Relaxed crystal structures

NiAuO2(NO3) (Cmme), relaxed in r2SCAN+rVV10:
{"group": "Cmme", "cell": {"a": 6.127, "b": 10.17, "c": 6.358}, "sites": [["Ni", "4a", 0.25, 0, 0], ["Au", "4d", 0, 0, 0.5], ["N", "4g", 0, 0.25, 0.0867], ["O", "4g", 0, 0.25, 0.2747], ["O", "8l", 0.25, 0, 0.2993], ["O", "8m", 0, 0.1434, 0.9745]]}

NiAuO2(NO3) (P63/m), relaxed in r2SCAN+rVV10:
{"group": "P6_3/m", "cell": {"a": 6.39, "c": 17.381}, "sites": [["Ni", "2b", 0, 0, 0], ["Ni", "4f", "2/3", "1/3", 0.1445], ["Au", "6g", 0.5, 0, 0], ["O", "12i", 0.3626, 0.1831, 0.0529], ["O", "12i", 0.9728, 0.3959, 0.1863], ["N", "6h", 0.0412, 0.3518, 0.25], ["O", "6h", 0.1815, 0.2781, 0.25]]}

NiAuO2(NO3) (C2), relaxed in r2SCAN+rVV10:
{"group": "C2", "cell": {"a": 5.097, "b": 8.678, "c": 40.003, "beta": 89.85}, "sites": [["Ni", "2a", 0, 0, 0], ["Ni", "2a", 0, 0.3329, 0], ["Ni", "2a", 0, 0.6666, 0], ["O", "4c", 0.338, 0.0056, 0.0248], ["O", "4c", 0.3382, 0.3273, 0.0248], ["O", "4c", 0.3188, 0.6663, 0.0248], ["Au", "4c", 0.3353, 0.0032, 0.0757], ["Au", "4c", 0.3298, 0.3318, 0.0756], ["Au", "4c", 0.33, 0.6653, 0.0757], ["O", "4c", 0.3345, 0.0016, 0.1266], ["O", "4c", 0.3259, 0.3336, 0.1265], ["O", "4c", 0.3352, 0.665, 0.1267], ["Ni", "4c", 0.6641, -0.0002, 0.1505], ["Ni", "4c", 0.664, 0.333, 0.1536], ["Ni", "4c", 0.6642, 0.6666, 0.1505], ["O", "4c", -0.0137, 0.0099, 0.1733], ["O", "4c", 0.0191, 0.3334, 0.1734], ["O", "4c", -0.0148, 0.6559, 0.1734], ["Au", "2b", 0, -0.0022, 0.5], ["N", "2b", 0, 0.2823, 0.5], ["O", "2b", 0, 0.4202, 0.5], ["O", "4c", 0.0431, 0.2006, 0.4737], ["O", "4c", 0.0426, 0.8215, 0.4688], ["N", "4c", 0.94, 0.8455, 0.4371], ["O", "4c", 0.8392, -0.0315, 0.4317], ["O", "4c", 0.9649, 0.7351, 0.4194], ["Au", "4c", 0.4155, 0.023, 0.3116], ["N", "4c", 0.4231, 0.3023, 0.3251], ["O", "4c", 0.423, 0.4364, 0.3318], ["O", "4c", 0.4095, 0.2497, 0.295], ["O", "4c", 0.4358, 0.1949, 0.3472], ["O", "4c", 0.4031, 0.8853, 0.2722], ["O", "4c", 0.4315, 0.8175, 0.3343], ["N", "4c", 0.2009, 0.9227, 0.2506], ["N", "4c", 0.4153, 0.8184, 0.3695], ["O", "4c", 1.0805, 0.0402, 0.2561], ["O", "4c", 0.3697, -0.0608, 0.383], ["O", "4c", 0.1718, 0.8284, 0.229], ["O", "4c", 0.4476, 0.6925, 0.381]]}

NiAuO2(NO3) (P21/c), relaxed in r2SCAN+rVV10:
{"group": "P2_1/a", "cell": {"a": 8.961, "b": 12.734, "c": 3.119, "beta": 90.23}, "sites": [["Ni", "4e", 0.6351, 0.2499, 0.8474], ["Au", "4e", 0.3849, 0.3911, 0.3563], ["O", "4e", 0.2611, 0.1836, 0.3595], ["O", "4e", 0.5075, 0.1826, 0.3599], ["O", "4e", 0.3833, 0.0588, 0.6788], ["O", "4e", 0.242, 0.3832, 0.8548], ["O", "4e", 0.5286, 0.3837, 0.8582], ["N", "4e", 0.3842, 0.1371, 0.4676]]}

Au(NO3)3 (Fmm2), no spin, relaxed in r2SCAN+rVV10:
{"group": "Fmm2", "cell": {"a": 5.579, "b": 14.77, "c": 9.448}, "sites": [["Au", "4a", 0, 0, 0], ["N", "4a", 0, 0, 0.2649], ["N", "8c", 0, 0.1736, 0.8578], ["O", "4a", 0, 0, 0.3912], ["O", "8c", 0, 0.0725, 0.1887], ["O", "8c", 0, 0.0812, 0.8321], ["O", "8c", 0, 0.1983, 0.9793], ["O", "8c", 0, 0.2171, 0.7504]]}

NiAuO2(NO3) (P-1), relaxed in r2SCAN+rVV10:
{"group": "P-1", "cell": {"a": 6.309, "b": 7.037, "c": 9.995, "alpha": 105.38, "beta": 84.29, "gamma": 89.77}, "sites": [["Au", "1a", 0, 0, 0], ["Au", "1d", 0.5, 0, 0], ["Au", "1c", 0, 0.5, 0], ["Au", "1e", 0.5, 0.5, 0], ["O", "2i", 0.0094, 0.7872, 0.0972], ["O", "2i", 0.459, 0.7859, 0.0961], ["O", "2i", 0.7301, 0.0721, 0.1274], ["O", "2i", 0.7293, 0.5236, 0.1274], ["Ni", "2i", 0.7166, 0.8292, 0.2128], ["Ni", "2i", 0.2111, 0.8419, 0.2442], ["O", "2i", 0.4589, 0.9416, 0.3617], ["O", "2i", 0.9272, 0.8235, 0.3676], ["O", "2i", 0.2526, 0.1405, 0.2979], ["O", "2i", 0.1558, 0.5784, 0.2886], ["N", "2i", 0.4144, 0.1272, 0.3621], ["N", "2i", 0.9769, 0.6358, 0.3587], ["O", "2i", 0.5181, 0.2607, 0.4161], ["O", "2i", 0.8614, 0.5366, 0.4108]]}

NiAuO2(NO3) (P1), relaxed in r2SCAN+rVV10:
{"group": "P1", "cell": {"a": 5.019, "b": 5.013, "c": 46.759, "alpha": 87.65, "beta": 89.86, "gamma": 119.89}, "sites": [["Ni", "1a", 0, 0, 0], ["Ni", "1a", 0.3331, 0.666, 0], ["Ni", "1a", 0.6669, 0.3339, 0], ["O", "1a", 0.3159, -0.0109, 0.0213], ["O", "1a", 0.6745, 0.6688, 0.0214], ["O", "1a", -0.0052, 0.3094, 0.0214], ["Au", "1a", 0.314, -0.0337, 0.0649], ["Au", "1a", 0.6517, 0.6327, 0.065], ["Au", "1a", -0.0145, 0.2996, 0.0651], ["O", "1a", 0.3091, -0.0562, 0.1085], ["O", "1a", 0.6344, 0.5946, 0.1087], ["O", "1a", -0.0163, 0.291, 0.1087], ["Ni", "1a", 0.6432, -0.0686, 0.1305], ["Ni", "1a", -0.0258, 0.605, 0.1298], ["Ni", "1a", 0.3011, 0.2591, 0.1298], ["O", "1a", -0.0168, -0.0782, 0.1498], ["O", "1a", 0.2878, 0.5718, 0.1512], ["O", "1a", 0.6349, 0.2687, 0.1511], ["Au", "1a", 0.2891, 0.581, 0.1936], ["Au", "1a", 0.6057, 0.2137, 0.1935], ["O", "1a", 0.3019, 0.6141, 0.2371], ["O", "1a", 0.5662, 0.1362, 0.2369], ["N", "1a", 0.4316, -0.1313, 0.2504], ["O", "1a", 0.4262, -0.1432, 0.2759], ["O", "1a", 0.6841, 0.0109, 0.9787], ["O", "1a", 0.3255, 0.3313, 0.9786], ["O", "1a", 0.0052, 0.6906, 0.9786], ["Au", "1a", 0.686, 0.0337, 0.9351], ["Au", "1a", 0.3482, 0.3674, 0.935], ["Au", "1a", 0.0146, 0.7004, 0.9349], ["O", "1a", 0.691, 0.0564, 0.8915], ["O", "1a", 0.3655, 0.4054, 0.8913], ["O", "1a", 0.0165, 0.709, 0.8913], ["Ni", "1a", 0.3567, 0.0685, 0.8695], ["Ni", "1a", 0.0259, 0.395, 0.8702], ["Ni", "1a", 0.6989, 0.741, 0.8702], ["O", "1a", 0.0169, 0.0782, 0.8502], ["O", "1a", 0.365, 0.7312, 0.8489], ["O", "1a", 0.7123, 0.428, 0.8489], ["Au", "1a", 0.3941, 0.786, 0.8065], ["Au", "1a", 0.7108, 0.4188, 0.8065], ["O", "1a", 0.434, 0.864, 0.7631], ["O", "1a", 0.6977, 0.3862, 0.763], ["N", "1a", 0.5682, 0.1319, 0.7496], ["O", "1a", 0.5737, 0.145, 0.7241], ["O", "1a", 0.0842, 0.1732, 0.2855], ["O", "1a", 0.0762, 0.1584, 0.3113], ["O", "1a", 0.7686, 0.5415, 0.2826], ["O", "1a", 0.7557, 0.5174, 0.3084], ["O", "1a", 0.2342, 0.4686, 0.7152], ["O", "1a", 0.2468, 0.4904, 0.6894], ["O", "1a", 0.9171, 0.8278, 0.7144], ["O", "1a", 0.9225, 0.836, 0.6886], ["Ni", "1a", 0.3868, -0.2055, 0.3897], ["N", "1a", 0.0487, 0.1198, 0.4119], ["O", "1a", 0.7826, -0.1108, 0.4129], ["O", "1a", 0.2794, 0.085, 0.4115], ["O", "1a", 0.084, 0.3859, 0.4128], ["N", "1a", 0.7276, 0.4743, 0.3675], ["O", "1a", -0.0071, 0.7056, 0.367], ["O", "1a", 0.4969, 0.5099, 0.3668], ["O", "1a", 0.6935, 0.2088, 0.367], ["N", "1a", 0.7727, 0.0996, 0.4922], ["N", "1a", 0.506, 0.1675, 0.4717], ["O", "1a", 1.0234, 0.3178, 0.4914], ["O", "1a", 0.659, 0.8475, 0.5031], ["O", "1a", 0.2567, 0.9466, 0.4715], ["O", "1a", 0.6197, 0.4218, 0.4614], ["N", "1a", 0.4164, -0.297, 0.5659], ["N", "1a", 0.1494, -0.2323, 0.5451], ["O", "1a", 0.6593, -0.0706, 0.5674], ["O", "1a", 0.309, 0.4452, 0.5751], ["O", "1a", -0.0987, 0.5466, 0.5448], ["O", "1a", 0.2616, 0.023, 0.535], ["N", "1a", 0.4964, 0.008, 0.6425], ["N", "1a", 0.1877, 0.0185, 0.6243], ["O", "1a", 0.6077, 0.1943, 0.6601], ["O", "1a", 0.5419, 0.8141, 0.634], ["O", "1a", 1.0752, 0.8272, 0.6071], ["O", "1a", 0.1408, 0.2119, 0.6325]]}

NiAuO2(NO3) (P-1), relaxed in r2SCAN+rVV10:
{"group": "P-1", "cell": {"a": 5.777, "b": 5.625, "c": 26.797, "alpha": 89.38, "beta": 93.22, "gamma": 61.33}, "sites": [["Au", "1a", 0, 0, 0], ["Au", "1d", 0.5, 0, 0], ["Au", "1c", 0, 0.5, 0], ["Au", "1e", 0.5, 0.5, 0], ["O", "2i", 0.0272, -0.0185, 0.0757], ["O", "2i", 0.5092, -0.0086, 0.0786], ["O", "2i", 0.0277, 0.4811, 0.0756], ["O", "2i", 0.5091, 0.4914, 0.0785], ["Ni", "2i", 0.1914, 0.1483, 0.1136], ["Ni", "2i", 0.6933, 0.1471, 0.1157], ["Ni", "2i", 0.1914, 0.6481, 0.1136], ["Ni", "2i", 0.6933, 0.6472, 0.1155], ["O", "2i", 0.3481, 0.3191, 0.1493], ["O", "2i", 0.883, 0.3014, 0.147], ["O", "2i", 0.3488, 0.8182, 0.1494], ["O", "2i", 0.8835, 0.7993, 0.1472], ["Au", "2i", 0.416, 0.404, 0.3779], ["Au", "2i", 0.5107, 0.6782, 0.3177], ["O", "2i", 0.6287, 0.4749, 0.432], ["O", "2i", 0.2021, 0.3592, 0.3194], ["O", "2i", 0.2967, 0.6063, 0.2639], ["O", "2i", 0.1146, 0.0832, 0.3911], ["N", "2i", 0.7489, 0.6112, 0.4212], ["N", "2i", 0.1759, 0.4707, 0.2749], ["O", "2i", 0.7258, 0.7196, 0.3767], ["O", "2i", -0.1789, -0.0147, 0.3086], ["O", "2i", 0.377, 0.1841, 0.438], ["O", "2i", 0.7388, 0.1295, 0.2308], ["N", "2i", 0.2241, 0.0689, 0.4329], ["N", "2i", 0.7128, 1.0116, 0.2663], ["O", "2i", 0.8835, 0.6407, 0.4529], ["O", "2i", 1.038, 0.4443, 0.2435], ["O", "2i", 0.2077, 0.9552, 0.47], ["O", "2i", 0.5527, 0.9065, 0.2587]]}

NiAuO2(NO3) (P-1), relaxed in r2SCAN+rVV10:
{"group": "P-1", "cell": {"a": 4.846, "b": 4.855, "c": 47.863, "alpha": 88.33, "beta": 91.02, "gamma": 119.55}, "sites": [["Au", "2i", 0.3385, 0.1585, 0.0272], ["Au", "2i", 0.6698, 0.8236, 0.0273], ["Au", "2i", 0.0056, 0.493, 0.0272], ["O", "2i", 0.351, 0.1508, 0.073], ["O", "2i", 0.6582, 0.7939, 0.073], ["O", "2i", 0.0178, 0.4894, 0.073], ["Ni", "2i", 0.676, 0.133, 0.094], ["Ni", "2i", 0.0072, 0.8051, 0.0938], ["Ni", "2i", 0.3351, 0.463, 0.0939], ["O", "2i", 0.0106, 0.1285, 0.1137], ["O", "2i", 0.3315, 0.7756, 0.1157], ["O", "2i", 0.6644, 0.4614, 0.1154], ["Au", "2i", 0.3299, 0.7777, 0.1574], ["Au", "2i", 0.6501, 0.4193, 0.1571], ["O", "2i", 0.3438, 0.8182, 0.2], ["O", "2i", 0.6304, 0.3547, 0.1997], ["N", "2i", 0.4872, 0.0838, 0.213], ["O", "2i", 0.4874, 0.0794, 0.2379], ["O", "2i", 0.1504, 0.4007, 0.2499], ["O", "2i", 0.1521, 0.3934, 0.2751], ["O", "2i", 0.8269, 0.7547, 0.248], ["O", "2i", 0.8247, 0.7437, 0.2731], ["Ni", "2i", 0.4903, 0.035, 0.3534], ["N", "2i", 0.1579, 0.3631, 0.3759], ["O", "2i", 0.8896, 0.1193, 0.3763], ["O", "2i", 0.4034, 0.3376, 0.3762], ["O", "2i", 0.1815, 0.6321, 0.3762], ["N", "2i", 0.8225, 0.7066, 0.3308], ["O", "2i", 0.0913, 0.9498, 0.3303], ["O", "2i", 0.5777, 0.7335, 0.3304], ["O", "2i", 0.7975, 0.4371, 0.3303], ["Ni", "2i", 0.4968, 0.0117, 0.4511], ["N", "2i", 0.1644, 0.3399, 0.4737], ["O", "2i", 0.896, 0.0961, 0.4741], ["O", "2i", 0.4099, 0.3142, 0.474], ["O", "2i", 0.1882, 0.6089, 0.474], ["N", "2i", 0.8291, 0.6835, 0.4286], ["O", "2i", 0.0975, 0.9273, 0.4282], ["O", "2i", 0.5836, 0.7092, 0.4282], ["O", "2i", 0.8053, 0.4145, 0.4282]]}

NiAuO2(NO3) (Pbca), relaxed in r2SCAN+rVV10:
{"group": "Pbca", "cell": {"a": 6.638, "b": 6.688, "c": 17.27}, "sites": [["Ni", "8c", 0.1444, 0.0552, 0.1168], ["Au", "8c", 0.0041, 0.7033, 0.7496], ["N", "8c", 0.0754, 0.7181, 0.0062], ["O", "8c", 0.0015, 0.6691, 0.5562], ["O", "8c", 0.0443, 0.7419, 0.9355], ["O", "8c", 0.072, 0.5451, 0.305], ["O", "8c", 0.1788, 0.5691, 0.0257], ["O", "8c", 0.2439, 0.1993, 0.6825]]}

MgAuO2(NO3) (Pbca), no spin, relaxed in r2SCAN+rVV10:
{"group": "Pbca", "cell": {"a": 6.629, "b": 6.785, "c": 17.513}, "sites": [["Mg", "8c", 0.1455, 0.0508, 0.12], ["Au", "8c", 0.0026, 0.7025, 0.7498], ["N", "8c", 0.0755, 0.7199, 0.006], ["O", "8c", 0.0064, 0.6645, 0.5548], ["O", "8c", 0.0429, 0.7432, 0.9368], ["O", "8c", 0.0761, 0.5465, 0.3019], ["O", "8c", 0.1756, 0.5731, 0.0268], ["O", "8c", 0.2459, 0.2006, 0.6835]]}

MgAuO2(NO3) (P-1), no spin, relaxed in r2SCAN+rVV10:
{"group": "P-1", "cell": {"a": 6.597, "b": 6.824, "c": 10.072, "alpha": 103.44, "beta": 83.04, "gamma": 89.75}, "sites": [["Au", "1a", 0, 0, 0], ["Au", "1d", 0.5, 0, 0], ["Au", "1c", 0, 0.5, 0], ["Au", "1e", 0.5, 0.5, 0], ["O", "2i", 0.0157, 0.787, 0.1035], ["O", "2i", 0.4453, 0.784, 0.1024], ["O", "2i", 0.7288, 0.0542, 0.1142], ["O", "2i", 0.7286, 0.5233, 0.114], ["Mg", "2i", 0.7105, 0.8223, 0.2136], ["Mg", "2i", 0.2036, 0.8367, 0.2522], ["O", "2i", 0.4619, 0.9463, 0.3611], ["O", "2i", 0.903, 0.7925, 0.3651], ["O", "2i", 0.2296, 0.1408, 0.3189], ["O", "2i", 0.1539, 0.57, 0.3062], ["N", "2i", 0.399, 0.1315, 0.3664], ["N", "2i", 0.9689, 0.6072, 0.3589], ["O", "2i", 0.4945, 0.2741, 0.4114], ["O", "2i", 0.8605, 0.4882, 0.3991]]}
